Relaxed structures: amorphous SiO2/HfO2 with an oxide layer of 75% Gd and 25% Y

Each slab has the added oxide between SiO2 below and HfO2 above. Learned potentials melted, quenched and relaxed it. DFT then relaxed only its middle, for up to 12 steps.

A slab (Gd6Hf24O108Si24Y2), relaxed in r2SCAN:
164
Lattice="10.5 0 0 0 10.5 0 0 0 29" pbc="T T F"
O 8.038 7.598 5.09
O 9.515 9.741 5.112
O 1.297 8.131 5.175
O 1.598 0.231 5.34
O 1.614 5.299 5.293
O 8.597 4.931 5.475
O 2.584 2.646 5.589
O 6.602 9.758 5.569
Si 8.099 9.102 5.72
Si 0.568 9.525 5.673
Si 1.216 6.733 6.016
O 4.185 0.449 6.05
O 0.085 3.268 6.087
Si 1.607 3.85 6.097
Si 8.619 6.443 6.054
Si 2.69 1.112 6.172
O 10.165 6.702 6.455
Si 9.147 3.828 6.551
O 7.977 2.748 6.717
Si 5.559 10.349 6.708
O 8.351 9.051 7.331
O 0.426 9.484 7.299
O 7.773 6.522 7.426
O 2.138 6.81 7.351
O 6.371 1.012 7.455
O 2.039 4.202 7.616
O 2.243 1.185 7.742
O 9.152 0.88 7.917
Si 7.746 1.691 7.912
O 5.19 9.317 7.94
O 9.245 4.48 8.059
Si 9.56 9.828 8.087
Si 2.451 5.575 8.364
Si 8.066 5.465 8.607
O 4.051 5.562 8.609
O 6.657 4.666 8.686
Si 2.027 1.649 9.217
O 6.093 7.228 9.272
Si 5.465 5.706 9.366
Si 5.283 8.659 9.44
O 7.38 1.766 9.521
O 9.732 9.359 9.596
O 8.737 6.224 9.828
O 1.121 2.774 9.881
O 2.107 5.982 9.9
O 3.89 8.088 10.111
O 5.97 9.902 10.236
O 2.684 1.109 10.558
Si 6.798 0.759 10.74
Si 3.393 6.653 10.833
O 4.763 5.628 10.856
Si 9.33 9.478 11.161
O 8.15 0.055 11.362
Si 8.878 6.355 11.435
Si 1.805 2.37 11.458
O 5.959 1.625 11.795
O 8.894 8.013 11.779
O 10.121 5.588 12.026
O 7.456 5.827 11.963
O 0.129 9.886 12.001
O 2.809 3.425 12.052
O 2.808 6.752 12.278
O 0.634 1.876 12.405
Gd 4.837 2.984 13.124
Si 0.429 0.443 13.26
Gd 1.374 5.591 13.266
Si 6.695 6.035 13.387
O 5.607 7.195 13.366
O 6.22 4.527 13.851
O 1.781 0.075 13.979
O 0.543 7.491 14.046
O 9.565 0.36 14.12
Y 9.126 8.581 14.26
O 7.813 6.504 14.549
O 3.731 2.006 14.787
O 2.655 4.469 14.864
O 7.544 9.419 15.3
Gd 5.826 8.064 15.364
Si 1.129 7.783 15.546
O 2.74 7.953 15.577
Si 2.922 3.082 15.716
Y 2.852 0.021 15.863
Gd 8.043 0.982 15.924
O 9.19 2.971 15.882
Gd 7.505 4.509 15.944
O 6.434 2.595 16.148
O 0.277 9.081 16.055
O 1.555 2.392 16.261
O 0.775 6.341 16.264
O 4.846 9.715 16.321
O 5.365 6.104 16.372
Gd 3.059 5.875 16.646
O 3.885 3.59 16.942
Hf 10.377 2.929 17.428
O 9.614 0.882 17.644
O 9.223 4.777 17.708
O 1.837 0.243 17.836
O 6.867 0.811 17.997
O 4.286 0.976 17.973
Hf 5.495 2.582 18.012
O 1.311 4.475 18.009
O 9.466 7.895 18.039
O 6.771 8.027 17.967
O 6.6 4.489 18.088
O 1.499 7.862 18.121
Hf 0.181 9.607 18.179
Hf 5.609 6.358 18.343
O 4.276 7.921 18.298
Hf 5.36 9.725 18.328
Hf 0.122 6.235 18.355
O 3.832 5.587 18.846
O 9.228 2.769 19.281
Hf 2.824 0.977 19.476
Hf 8.17 1.006 19.52
O 3.966 2.803 19.539
Hf 8.084 4.445 19.525
Hf 8.11 8.018 19.55
Hf 2.565 4.22 19.601
Hf 2.743 8.074 19.61
O 9.229 9.773 19.669
O 9.202 6.154 19.846
O 3.934 9.79 19.821
O 6.737 2.63 19.921
O 1.44 2.519 19.967
O 1.489 6.167 20.027
O 6.698 6.227 20.035
O 1.383 9.625 20.015
O 6.704 9.649 20.01
O 2.61 0.905 21.648
O 2.607 4.405 21.65
O 2.61 7.905 21.647
O 7.86 0.904 21.652
O 7.86 4.404 21.654
O 7.862 7.903 21.652
O 0.081 0.904 21.84
O 5.332 0.905 21.845
O 0.08 4.405 21.845
O 5.33 4.402 21.844
O 0.081 7.905 21.844
O 5.334 7.903 21.843
Hf 1.196 2.656 22.131
Hf 6.447 2.655 22.137
Hf 1.195 6.156 22.131
Hf 6.447 6.153 22.135
Hf 1.197 9.655 22.129
Hf 6.448 9.654 22.134
Hf 3.86 0.903 23.234
Hf 9.113 0.903 23.235
Hf 3.859 4.402 23.235
Hf 9.11 4.404 23.238
Hf 3.86 7.903 23.231
Hf 9.111 7.904 23.237
O 2.565 2.656 23.606
O 7.816 2.656 23.611
O 2.564 6.159 23.605
O 7.814 6.156 23.61
O 2.565 9.658 23.604
O 7.816 9.657 23.609
O 5.007 2.653 23.661
O 10.258 2.653 23.658
O 5.005 6.152 23.657
O 10.257 6.155 23.659
O 5.007 9.653 23.657
O 10.258 9.655 23.657

A slab (Gd6Hf24O108Si24Y2), relaxed in r2SCAN:
164
Lattice="10.5 0 0 0 10.5 0 0 0 29" pbc="T T F"
O 6.117 7.909 5.116
O 3.55 8.438 5.054
O 0.806 8.001 5.248
O 8.722 7.001 5.287
O 2.307 5.9 5.495
O 5.354 0.035 5.713
Si 2.321 7.546 5.676
Si 4.986 8.916 5.741
O 6.654 5.325 5.756
Si 7.18 6.887 5.846
O 6.625 2.439 6.118
Si 10.06 7.42 6.153
Si 6.469 0.862 6.638
O 7.717 10.283 6.582
O 0.992 3.598 6.689
Si 6.401 3.985 6.699
Si 1.484 5.181 6.744
O 0.138 6.085 6.913
O 9.618 8.591 7.204
O 4.889 4.062 7.268
O 7.299 7.582 7.332
O 2.421 7.739 7.291
O 4.834 8.659 7.347
Si 8.091 9.01 7.569
O 7.447 4.266 7.898
Si 1.266 2.675 8.024
O 2.571 5.163 7.97
O 0.709 1.144 8.136
Si 3.432 8.661 8.141
O 2.777 10.134 8.134
O 2.889 2.609 8.215
O 6.251 1.048 8.263
Si 3.678 4.028 8.335
Si 1.538 0.107 9.071
O 8.013 9.806 9.058
O 0.772 3.543 9.291
Si 7.209 0.719 9.494
Si 7.811 3.783 9.45
O 0.747 9.287 9.524
O 8.025 2.153 9.614
O 3.725 8.002 9.609
O 4.098 4.067 9.851
O 9.109 4.436 10.162
O 1.889 0.959 10.442
O 6.614 4.361 10.387
O 6.332 7.867 10.363
Si 0.098 4.007 10.664
Si 4.842 7.625 10.738
O 6.42 0.385 10.847
Si 5.136 4.521 10.957
O 9.533 7.966 11.12
Si 0.306 8.904 11.068
O 4.605 6.041 11.293
Si 0.875 1.185 11.713
O 0.087 2.644 11.653
O 0.804 5.07 11.653
Gd 7.733 8.888 11.687
O 10.328 10.428 11.662
O 1.546 8.37 11.903
O 4.337 8.356 12.14
O 4.966 3.505 12.212
Gd 2.458 6.595 12.616
Gd 5.599 0.988 12.855
O 7.688 0.236 13.093
O 1.711 1.176 13.099
O 6.635 7.987 13.411
O 2.897 4.482 13.525
Si 5.088 8.216 13.643
Si 4.323 3.79 13.768
Y 0.389 4.173 13.835
O 7.192 2.44 14.017
O 0.848 6.548 14.247
Si 8.277 1.168 14.261
O 9.831 1.633 14.303
O 4.46 2.265 14.293
O 4.787 9.712 14.33
O 5.681 4.659 14.357
O 4.196 7.067 14.405
O 10.04 9.093 14.55
O 8.59 4.512 14.681
Hf 1.021 0.36 14.794
Si 7.09 3.899 14.832
Si 0.635 7.929 15.042
O 1.954 8.936 14.951
O 7.897 0.434 15.657
O 0.707 3.912 15.856
O 2.514 0.805 15.99
Hf 3.695 9.456 16.143
O 3.668 4.168 16.157
O 6.832 3.588 16.394
Hf 4.441 5.979 16.373
Hf 9.106 9.579 16.394
Gd 4.664 2.104 16.586
O 0.206 7.789 16.617
O 0.104 0.284 16.713
Gd 9.284 4.037 16.892
O 4.478 7.905 16.96
O 4.672 0.027 17.416
Y 1.918 4.138 17.675
O 2.926 6.122 17.809
O 5.449 5.418 17.948
O 8.257 9.121 18.007
O 2.271 9.292 17.953
O 2.999 2.286 18.086
O 8.161 5.501 18.115
O 8.279 2.6 18.233
Hf 1.567 0.794 18.268
Hf 1.429 7.428 18.435
O 0.429 2.601 18.494
O 0.332 5.563 18.507
O 5.575 2.363 18.588
Hf 6.766 4.011 18.707
Gd 4.227 9.25 19.419
O 0.015 0.296 19.489
O 10.435 7.856 19.608
Hf 9.378 2.103 19.742
Hf 4.302 5.961 19.729
Hf 9.212 6.057 19.701
Hf 4.046 2.602 19.832
O 5.349 7.519 19.85
Hf 9.026 9.345 19.794
O 2.913 0.744 20.078
O 2.825 4.18 20.065
O 2.707 7.489 20.066
O 8.319 4.122 20.244
O 5.431 4.263 20.212
O 8.064 0.619 20.253
O 8.057 7.598 20.285
O 4.015 2.389 21.858
O 9.264 2.386 21.857
O 4.016 5.878 21.857
O 9.264 5.883 21.856
O 4.018 9.379 21.852
O 9.27 9.38 21.856
O 1.485 2.381 22.047
O 1.486 5.88 22.048
O 6.741 9.38 22.045
O 6.735 2.383 22.051
O 6.736 5.881 22.053
O 1.49 9.382 22.055
Hf 2.602 0.633 22.337
Hf 7.853 0.633 22.333
Hf 2.605 4.132 22.339
Hf 7.854 4.132 22.339
Hf 2.605 7.63 22.335
Hf 7.856 7.63 22.338
Hf 0.016 2.382 23.442
Hf 5.267 2.381 23.444
Hf 0.018 5.881 23.442
Hf 5.267 5.879 23.445
Hf 0.017 9.38 23.444
Hf 5.27 9.379 23.436
O 3.97 0.634 23.808
O 9.218 0.635 23.809
O 3.971 4.138 23.817
O 9.222 4.138 23.814
O 3.974 7.632 23.807
O 9.224 7.633 23.814
O 1.161 0.633 23.866
O 6.412 0.628 23.858
O 1.165 4.129 23.865
O 6.415 4.128 23.869
O 1.167 7.629 23.864
O 6.417 7.633 23.865

A slab (Gd6Hf24O108Si24Y2), relaxed in r2SCAN:
164
Lattice="10.5 0 0 0 10.5 0 0 0 29" pbc="T T F"
O 10.174 3.996 5.116
O 0.719 6.55 5.184
O 10.313 9.225 5.277
O 7.575 3.194 5.418
O 9.475 1.37 5.507
O 2.319 4.42 5.494
O 6.128 1.006 5.594
Si 0.816 5 5.748
Si 9.132 2.937 5.824
O 4.923 3.544 5.769
Si 0.765 8.012 5.887
O 2.261 8.677 5.948
O 4.152 6.164 6.037
Si 6.217 2.586 6.095
Si 10.264 0.127 6.161
O 5.412 8.695 6.17
O 3.888 0.28 6.347
Si 3.755 4.588 6.267
O 1.303 0.606 6.377
Si 5.433 10.312 6.488
Si 2.505 10.096 6.75
Si 4.936 7.294 6.913
O 0.504 5.069 7.346
O 9.269 3.171 7.428
O 6.242 6.45 7.36
O 0.287 7.834 7.432
O 9.679 10.195 7.624
O 6.409 2.52 7.72
O 3.454 4.271 7.831
O 8.171 8.088 7.781
O 6.099 10.469 7.971
Si 9.75 4.507 8.214
O 4.032 7.667 8.217
Si 9.619 8.668 8.182
O 8.523 5.543 8.34
O 2.544 9.824 8.342
Si 7.463 6.754 8.353
Si 6.594 1.3 8.781
Si 3.175 8.627 9.232
O 8.123 1.529 9.318
Si 3.239 4.019 9.42
O 2.102 2.855 9.688
O 10.315 4.146 9.654
O 6.729 6.84 9.799
O 9.86 8.336 9.75
O 4.691 3.541 9.996
O 1.953 7.929 9.989
O 5.757 1.107 10.146
O 2.716 5.271 10.357
O 4.152 9.19 10.398
Si 0.728 3.119 10.51
O 10.369 1.763 10.816
Si 8.722 1.952 10.787
Si 0.575 8.082 10.858
Si 6.44 6.485 11.325
O 8.414 3.379 11.4
O 0.579 6.514 11.522
Si 6.326 0.919 11.638
Si 4.997 3.577 11.6
O 7.966 0.752 11.7
O 5.691 5.066 11.799
Si 1.874 5.46 11.776
O 0.966 3.996 11.898
Si 4.564 8.98 11.943
O 0.461 9.219 11.933
O 5.377 7.545 12.022
O 7.733 6.577 12.224
O 6.01 2.404 12.283
O 5.633 10.163 12.337
O 3.684 3.285 12.405
Gd 9.199 5.078 12.681
O 3.4 8.904 13.029
O 2.626 5.632 13.154
Gd 9.812 10.357 13.5
O 7.576 4.493 14.072
Gd 5.708 6.264 14.132
Gd 2.939 3.548 14.413
O 9.134 8.59 14.361
O 8.567 1.39 14.48
Y 6.857 2.47 14.552
O 9.773 5.881 14.726
Hf 2.964 9.165 14.932
O 4.184 0.214 15.046
O 1.071 10.128 14.969
O 4.407 4.987 15.308
O 4.617 2.482 15.63
O 1.634 7.623 15.636
O 4.303 7.657 15.597
O 7.096 6.609 15.667
Hf 10.092 7.699 15.727
O 1.552 4.756 15.765
Hf 8.42 5.108 15.96
O 2.173 2.016 16.138
Si 3.672 1.142 16.39
O 7.007 3.688 16.387
Hf 2.966 6.192 16.36
Hf 0.861 0.199 16.995
O 9.768 9.346 17.026
O 2.905 10.375 16.966
Hf 5.178 3.776 17.226
Hf 1.178 3.554 17.343
O 9.167 6.631 17.334
O 9.705 4.189 17.355
Gd 6.178 7.467 17.445
O 3.11 4.291 17.627
O 0.119 1.814 17.825
O 4.291 1.779 17.853
O 4.988 5.728 17.958
O 2.487 6.954 18.112
O 5.072 9.05 18.384
O 1.009 9.648 18.744
O 6.358 3.16 18.786
O 7.563 8.519 18.88
Gd 8.457 2.118 19.111
O 1.182 4.8 19.07
Hf 9.837 5.449 19.085
Hf 9.582 9.013 19.083
Y 3.004 8.979 19.202
Hf 3.215 5.494 19.452
O 6.675 0.76 19.579
Hf 5.021 1.995 19.688
O 9.225 0.188 20.007
O 9.751 7.245 20.01
Hf 6.184 9.457 19.967
O 4.051 3.754 20.084
O 9.143 3.917 20.058
O 4.243 0.147 20.16
O 4.001 7.212 20.154
O 2.59 2.037 21.705
O 7.841 2.039 21.71
O 2.582 5.523 21.708
O 7.831 5.523 21.71
O 2.588 9.027 21.707
O 7.84 9.027 21.708
O 5.115 2.032 21.903
O 10.364 2.029 21.9
O 5.107 5.531 21.909
O 10.358 5.525 21.904
O 5.111 9.028 21.904
O 10.365 9.024 21.897
Hf 4 0.282 22.192
Hf 9.251 0.276 22.19
Hf 3.994 3.78 22.195
Hf 9.241 3.776 22.196
Hf 3.994 7.278 22.195
Hf 9.246 7.274 22.193
Hf 1.332 2.028 23.288
Hf 6.583 2.031 23.293
Hf 1.327 5.524 23.292
Hf 6.578 5.529 23.296
Hf 1.331 9.024 23.288
Hf 6.581 9.028 23.29
O 0.183 0.274 23.715
O 2.622 0.28 23.656
O 5.434 0.28 23.718
O 7.874 0.281 23.657
O 0.177 3.775 23.722
O 2.618 3.777 23.666
O 5.427 3.78 23.724
O 7.868 3.78 23.671
O 0.179 7.277 23.72
O 2.619 7.276 23.663
O 5.429 7.283 23.725
O 7.871 7.276 23.661

A slab (Gd6Hf24O108Si24Y2), relaxed in r2SCAN:
164
Lattice="10.5 0 0 0 10.5 0 0 0 29" pbc="T T F"
O 3.506 0.895 5.051
O 6.03 0.002 5.179
O 0.724 1.404 5.202
O 8.492 1.073 5.279
O 3.828 8.836 5.49
Si 4.524 10.298 5.715
Si 2.151 1.126 5.934
Si 7.138 0.727 6.124
Si 9.848 1.529 6.059
O 7.426 4.479 6.108
O 1.508 7.546 6.052
O 4.62 3.964 6.164
O 1.972 4.996 6.261
O 9.909 5.659 6.342
O 9.697 3.078 6.465
Si 2.565 8.672 6.535
O 6.497 2.115 6.695
Si 0.924 6.165 6.726
O 1.912 10.171 6.656
O 2.488 2.455 6.83
Si 6.124 3.7 6.767
Si 3.104 3.962 6.831
Si 8.919 4.444 6.814
O 7.571 10.186 7.308
O 4.598 0.019 7.353
O 9.974 0.565 7.372
O 3.237 8.404 8.009
Si 8.942 10.105 8.19
O 6.092 4.233 8.31
O 3.309 4.565 8.296
O 0.801 6.593 8.295
O 8.658 4.427 8.432
O 9.435 8.549 8.425
Si 4.135 9.627 8.637
Si 7.342 4.021 9.312
Si 10.471 7.593 9.289
O 3.206 0.12 9.568
O 8.802 0.319 9.617
O 1.836 2.751 9.64
Si 3.146 3.806 9.688
O 5.216 9.038 9.675
O 7.427 2.503 9.866
O 4.183 2.557 9.94
O 1 8.609 10.062
Si 2.871 1.54 10.222
O 9.741 6.68 10.375
Si 8.491 1.547 10.611
O 7.145 4.945 10.607
O 0.824 0.657 10.729
O 3.076 4.842 10.928
O 7.473 8.748 10.909
O 9.699 2.512 11.099
Si 5.863 8.533 11.074
O 5.5 6.946 11.285
Si 0.827 9.631 11.304
Si 0.729 2.1 11.729
O 2.524 1.812 11.817
Si 6.36 5.679 11.821
O 7.967 0.713 11.924
O 9.865 9.298 12
Si 8.283 9.608 12.03
O 0.922 3.83 12.075
Gd 9.762 5.613 12.13
Si 2.185 4.863 12.286
O 5.458 9.37 12.417
O 1.883 9.426 12.52
O 1.485 6.272 12.592
O 5.527 4.631 12.737
O 7.617 6.228 12.666
O 0.46 1.506 13.234
O 7.723 9.084 13.473
O 3.045 4.458 13.609
O 4.511 2.244 13.716
Gd 2.823 0.761 13.842
Si 4.575 3.812 13.788
O 9.843 6.986 13.983
Y 1.273 7.98 14.114
Si 5.931 9.389 14.066
Hf 7.777 7.201 14.473
O 4.452 9.949 14.596
O 5.887 7.833 14.709
Gd 10.098 2.325 15.026
O 8.145 5.185 15.025
O 0.506 4.302 15.234
O 4.788 4.283 15.358
O 1.853 9.664 15.4
O 6.749 10.173 15.388
O 1.794 1.944 15.754
Hf 9.914 5.806 15.944
O 7.98 2.353 15.961
Gd 2.581 4.325 16.194
O 1.184 6.794 16.238
O 8.579 7.418 16.243
O 9.916 0.577 16.447
Y 6.743 4.169 16.367
Gd 4.722 9.38 16.741
Hf 7.829 0.608 16.8
Hf 1.437 0.35 16.907
O 3.383 0.548 17.712
O 9.553 5.006 17.712
O 5.952 0.563 17.828
O 6.487 5.574 18.017
O 2.877 5.746 18.039
O 2.79 8.696 17.972
O 2.992 3.194 18.056
O 6.316 8.62 18.09
O 6.285 3.035 18.185
Hf 1.449 7.267 18.307
O 10.113 8.239 18.303
Gd 7.964 7.228 18.376
Hf 4.603 2.019 18.558
O 8.359 0.222 18.762
O 1.022 0.298 18.944
Hf 6.633 4.422 19.648
Hf 2.631 4.469 19.612
Hf 9.928 9.715 19.608
Hf 6.365 9.884 19.609
Hf 9.824 4.576 19.711
O 0.965 5.842 19.683
Hf 2.966 9.877 19.668
O 8.217 5.761 20.002
O 4.591 0.76 20.054
O 8.236 3.25 20.114
O 1.046 3.342 20.113
O 4.601 3.629 20.077
O 4.612 8.739 20.123
O 1.333 8.581 20.164
O 8.07 8.705 20.183
O 2.881 4.567 21.77
O 6.386 4.566 21.766
O 9.896 4.566 21.77
O 2.89 9.816 21.777
O 6.394 9.817 21.779
O 9.895 9.818 21.773
O 2.893 2.04 21.97
O 6.397 2.041 21.967
O 9.896 2.04 21.972
O 2.889 7.291 21.971
O 6.39 7.29 21.962
O 9.889 7.292 21.965
Hf 1.144 3.158 22.258
Hf 4.643 3.156 22.252
Hf 8.147 3.155 22.254
Hf 1.139 8.408 22.258
Hf 4.641 8.408 22.261
Hf 8.141 8.408 22.257
Hf 2.894 0.571 23.361
Hf 6.396 0.573 23.361
Hf 9.895 0.569 23.361
Hf 2.887 5.818 23.355
Hf 6.388 5.821 23.35
Hf 9.889 5.822 23.355
O 1.14 4.528 23.732
O 4.636 4.527 23.72
O 8.14 4.53 23.721
O 1.142 9.777 23.733
O 4.644 9.778 23.734
O 8.148 9.778 23.731
O 1.146 1.72 23.788
O 4.647 1.72 23.781
O 8.145 1.721 23.788
O 1.136 6.971 23.785
O 4.641 6.968 23.783
O 8.137 6.97 23.782

A slab (Gd6Hf24O108Si24Y2), relaxed in r2SCAN:
164
Lattice="10.5 0 0 0 10.5 0 0 0 29" pbc="T T F"
O 3.889 1.062 5.245
O 4.682 3.587 5.161
O 5.248 6.187 5.238
O 7.399 4.626 5.273
O 4.439 8.883 5.335
O 2.062 2.992 5.598
O 0.279 1.008 5.677
Si 5.783 4.693 5.656
O 9.86 3.636 5.849
Si 3.622 2.554 5.884
O 8.658 9.953 5.934
O 9.553 6.292 6.007
Si 5.192 7.603 6.033
Si 4.602 10.347 6.042
O 6.201 0.14 6.21
Si 0.587 2.57 6.17
Si 8.778 4.847 6.173
O 6.732 8.081 6.31
O 0.325 8.695 6.444
Si 10.162 10.208 6.475
Si 7.301 9.563 6.712
Si 10.303 7.266 7.098
O 5.727 4.439 7.249
O 4.367 7.405 7.403
O 3.867 2.398 7.503
O 4.069 10.345 7.587
O 8.222 4.952 7.72
O 1.017 6.368 7.714
O 0.714 2.523 7.785
O 10.142 0.188 8.029
O 9.318 7.638 8.342
O 7.586 9.566 8.315
Si 6.739 4.906 8.406
Si 4.22 1.172 8.529
Si 10.347 1.604 8.796
O 5.841 1.411 8.912
Si 4.479 6.776 8.877
O 8.712 1.995 9.018
O 3.156 5.815 9.046
O 6.023 6.201 8.974
Si 1.571 6.176 9.232
Si 8.616 8.736 9.295
Si 7.168 2.14 9.614
O 6.782 3.773 9.595
O 3.331 1.311 9.836
O 1.391 7.606 9.957
O 0.652 5.117 10.061
O 0.653 1.636 10.177
O 9.833 9.324 10.237
O 4.527 7.577 10.291
O 7.594 8.209 10.426
Si 2.04 1.054 10.796
Si 0.767 8.786 10.849
O 1.865 9.96 10.796
O 7.094 1.781 11.179
O 9.172 6.346 11.419
Si 10.338 5.184 11.492
O 9.505 3.773 11.726
Si 4.936 6.773 11.678
Si 7.885 7.273 11.732
O 6.572 6.297 11.825
O 4.346 5.278 11.904
O 2.366 1.651 12.25
Gd 5.794 3.612 12.265
O 0.574 8.341 12.371
O 0.825 5.448 12.694
Gd 7.242 0.199 12.839
O 4.642 7.775 12.88
O 7.965 8.272 13.005
O 5.311 1.434 13.115
O 9.116 1.376 13.111
Si 9.235 3.023 13.147
O 7.753 3.559 13.69
Hf 3.497 0.881 13.776
O 2.03 9.978 13.8
Si 1.182 8.577 13.882
O 10.417 3.277 14.22
O 5.232 4.187 14.352
O 2.059 7.343 14.418
Y 0.374 0.995 14.548
Gd 4.6 6.47 14.634
Gd 1.175 5.231 14.771
O 10.363 9.079 14.757
O 7.124 10.207 15.058
Gd 8.45 7.916 15.233
O 4.356 10.19 15.201
O 2.57 1.726 15.266
O 6.003 7.998 15.425
Hf 6.777 3.841 15.452
Si 5.767 9.552 15.667
O 6.982 5.715 15.912
O 10.1 6.316 15.878
O 3.11 5.481 15.967
O 10.076 1.415 16.374
O 6.954 2.277 16.641
Y 3.228 0.708 17.169
O 5.57 9.853 17.307
O 8.347 7.473 17.529
O 5.196 4.471 17.743
O 4.949 6.969 17.705
O 1.454 9.88 17.66
O 8.477 4.788 17.848
O 1.292 4.955 17.847
Hf 10.024 6.086 17.826
Hf 3.4 5.666 17.86
O 8.56 10.304 17.936
Hf 6.795 0.87 18.021
Hf 6.734 6.103 17.985
Hf 10.491 0.766 18.086
O 1.814 1.974 18.299
O 4.779 1.656 18.396
O 2.755 7.298 18.915
O 10.322 7.603 19.096
O 10.014 2.384 19.227
Gd 4.977 8.639 19.24
Hf 1.3 3.563 19.318
Hf 8.473 8.749 19.278
O 7.002 2.285 19.436
Hf 5.175 3.319 19.359
Hf 1.537 8.782 19.366
Hf 8.484 3.617 19.46
O 6.898 7.451 19.498
O 3.268 4.371 19.636
O 6.708 4.795 19.813
O 3.178 9.938 19.82
O 6.783 10.061 19.796
O 10.177 4.851 19.855
O 10.282 10.025 19.855
O 1.483 3.577 21.472
O 4.982 3.576 21.471
O 8.477 3.578 21.474
O 1.493 8.827 21.468
O 4.994 8.826 21.472
O 8.488 8.829 21.468
O 1.486 0.856 21.661
O 4.987 0.855 21.669
O 8.486 0.859 21.665
O 1.487 6.105 21.666
O 4.989 6.106 21.668
O 8.488 6.106 21.667
Hf 10.236 10.244 21.947
Hf 3.237 4.993 21.952
Hf 6.736 4.991 21.956
Hf 10.236 4.992 21.954
Hf 3.236 10.242 21.951
Hf 6.737 10.242 21.955
Hf 1.483 2.328 23.055
Hf 4.983 2.33 23.057
Hf 8.483 2.329 23.058
Hf 1.49 7.58 23.053
Hf 4.991 7.579 23.058
Hf 8.49 7.579 23.055
O 3.232 3.627 23.429
O 6.726 3.624 23.432
O 10.228 3.624 23.428
O 3.241 8.878 23.429
O 6.742 8.875 23.431
O 10.239 8.875 23.421
O 3.231 1.184 23.477
O 6.735 1.182 23.483
O 10.235 1.181 23.479
O 3.238 6.436 23.477
O 6.74 6.432 23.483
O 10.24 6.433 23.482

A slab (Gd6Hf24O108Si24Y2), relaxed in r2SCAN:
164
Lattice="10.5 0 0 0 10.5 0 0 0 29" pbc="T T F"
O 6.951 3.549 5.093
O 6.337 0.711 5.163
O 8.089 6.135 5.419
O 4.456 2.57 5.464
O 9.718 8.455 5.476
Si 6.037 2.273 5.605
O 7.079 8.586 5.645
O 1.895 8.942 5.627
O 0.237 0.528 5.77
Si 8.378 7.651 6.011
O 2.039 2.406 6.1
Si 7.242 4.876 6.066
Si 0.393 9.435 6.069
O 4.548 9.423 6.135
Si 6.135 9.835 6.085
O 3.613 6.975 6.155
O 5.799 5.492 6.459
Si 3.227 8.515 6.482
O 9.952 2.892 6.591
Si 0.662 1.818 6.676
Si 3.451 2.865 6.72
O 3.433 4.455 7.002
Si 4.321 5.8 7.025
O 6.229 2.314 7.202
O 8.01 4.345 7.41
O 8.595 7.397 7.598
O 6.647 10.227 7.582
O 0.296 9.447 7.682
Si 8.977 3.139 7.874
O 3.767 2.085 8.137
O 2.76 8.645 8.056
Si 6.831 1.205 8.203
O 0.946 1.65 8.287
O 8.358 1.677 8.305
O 4.397 6.359 8.522
Si 1.286 8.733 8.744
O 0.512 7.299 8.921
Si 9.375 7.417 9.024
O 9.841 3.382 9.25
O 5.949 1.491 9.54
Si 4.578 2.413 9.537
O 4.856 4.002 9.633
Si 0.194 2.047 9.685
O 9.1 8.819 9.862
Si 4.488 5.567 9.961
O 8.954 6.185 9.976
O 1.156 9.56 10.112
O 9.782 0.854 10.346
O 2.972 5.626 10.619
Si 10.13 9.819 10.661
O 1.279 2.333 10.816
O 3.813 1.947 10.874
O 5.57 6.255 10.899
Si 9.45 5.946 11.517
O 0.556 6.267 11.676
Si 2.48 1.837 11.771
Si 2.178 6.394 11.8
O 2.661 7.954 11.81
O 8.925 4.639 12.208
O 10.111 9.442 12.237
O 2.437 0.283 12.287
O 8.646 7.175 12.348
Y 6.178 7.693 12.33
O 4.796 9.463 12.344
Si 3.199 9.337 12.589
O 2.341 2.895 13.007
Si 9.078 8.564 13.145
O 5.326 3.184 13.229
O 2.568 5.624 13.224
O 7.647 9.285 13.175
Gd 7.219 4.301 13.583
Gd 6.373 0.51 13.748
O 7.891 2.154 13.713
Si 2.272 4.186 13.973
O 5.737 6.494 13.979
O 2.83 8.954 14.121
O 9.813 8.13 14.514
Si 4.849 3.06 14.757
O 4.678 1.458 14.98
O 1.018 4.393 14.973
O 10.352 0.869 15.124
O 3.444 3.893 15.117
O 5.314 9.294 15.096
Gd 4.148 7.408 15.277
Gd 1.044 9.574 15.344
Hf 8.864 2.016 15.413
O 8.695 4.232 15.432
Gd 10.152 6.114 15.591
O 5.985 3.76 15.657
O 7.448 0.608 15.814
O 1.725 7.335 15.961
O 2.601 0.464 16.342
Hf 4.561 10.488 16.413
Gd 1.918 4.063 17.166
Y 7.317 4.4 17.244
O 8.594 6.32 17.284
O 3.676 8.679 17.299
O 5.541 1.512 17.512
O 8.327 2.342 17.512
O 0.597 5.821 17.649
O 5.961 6.248 17.586
O 0.485 2.323 17.666
O 8.594 9.305 17.666
O 3.264 5.708 17.836
O 0.919 9.397 17.761
O 6.031 9.377 17.773
Hf 7.387 0.522 17.885
Hf 2.042 7.471 17.976
Hf 1.862 0.893 18.13
Hf 7.385 7.715 18.089
O 3.044 2.626 18.361
O 3.542 0.309 19.128
Hf 4.744 2.116 19.229
Hf 9.706 2.538 19.212
O 8.6 4.267 19.174
Hf 4.742 5.931 19.151
Hf 9.937 9.369 19.235
Hf 9.858 5.832 19.255
Hf 4.642 9.158 19.282
O 8.805 0.649 19.369
O 5.559 4.029 19.433
O 0.741 7.565 19.641
O 3.464 7.557 19.554
O 8.717 7.59 19.562
O 0.613 4.101 19.717
O 6.037 7.571 19.72
O 0.744 0.544 19.767
O 6.068 0.549 19.762
O 10.052 2.315 21.347
O 10.052 5.816 21.349
O 10.053 9.314 21.349
O 4.801 2.315 21.354
O 4.801 5.814 21.355
O 4.802 9.314 21.354
O 2.079 2.31 21.549
O 7.327 2.31 21.549
O 2.079 5.81 21.547
O 7.328 5.811 21.549
O 2.081 9.31 21.546
O 7.33 9.309 21.55
Hf 0.967 0.56 21.833
Hf 6.217 0.559 21.838
Hf 0.967 4.06 21.832
Hf 6.216 4.06 21.838
Hf 0.967 7.56 21.832
Hf 6.216 7.56 21.838
Hf 3.552 2.308 22.939
Hf 8.805 2.309 22.933
Hf 3.551 5.809 22.938
Hf 8.803 5.81 22.934
Hf 3.552 9.308 22.937
Hf 8.805 9.308 22.936
O 4.848 0.562 23.31
O 10.099 0.563 23.306
O 4.848 4.062 23.312
O 10.099 4.061 23.304
O 4.848 7.563 23.312
O 10.1 7.562 23.306
O 2.407 0.559 23.36
O 7.659 0.559 23.361
O 2.407 4.061 23.36
O 7.659 4.06 23.36
O 2.406 7.559 23.359
O 7.659 7.559 23.363
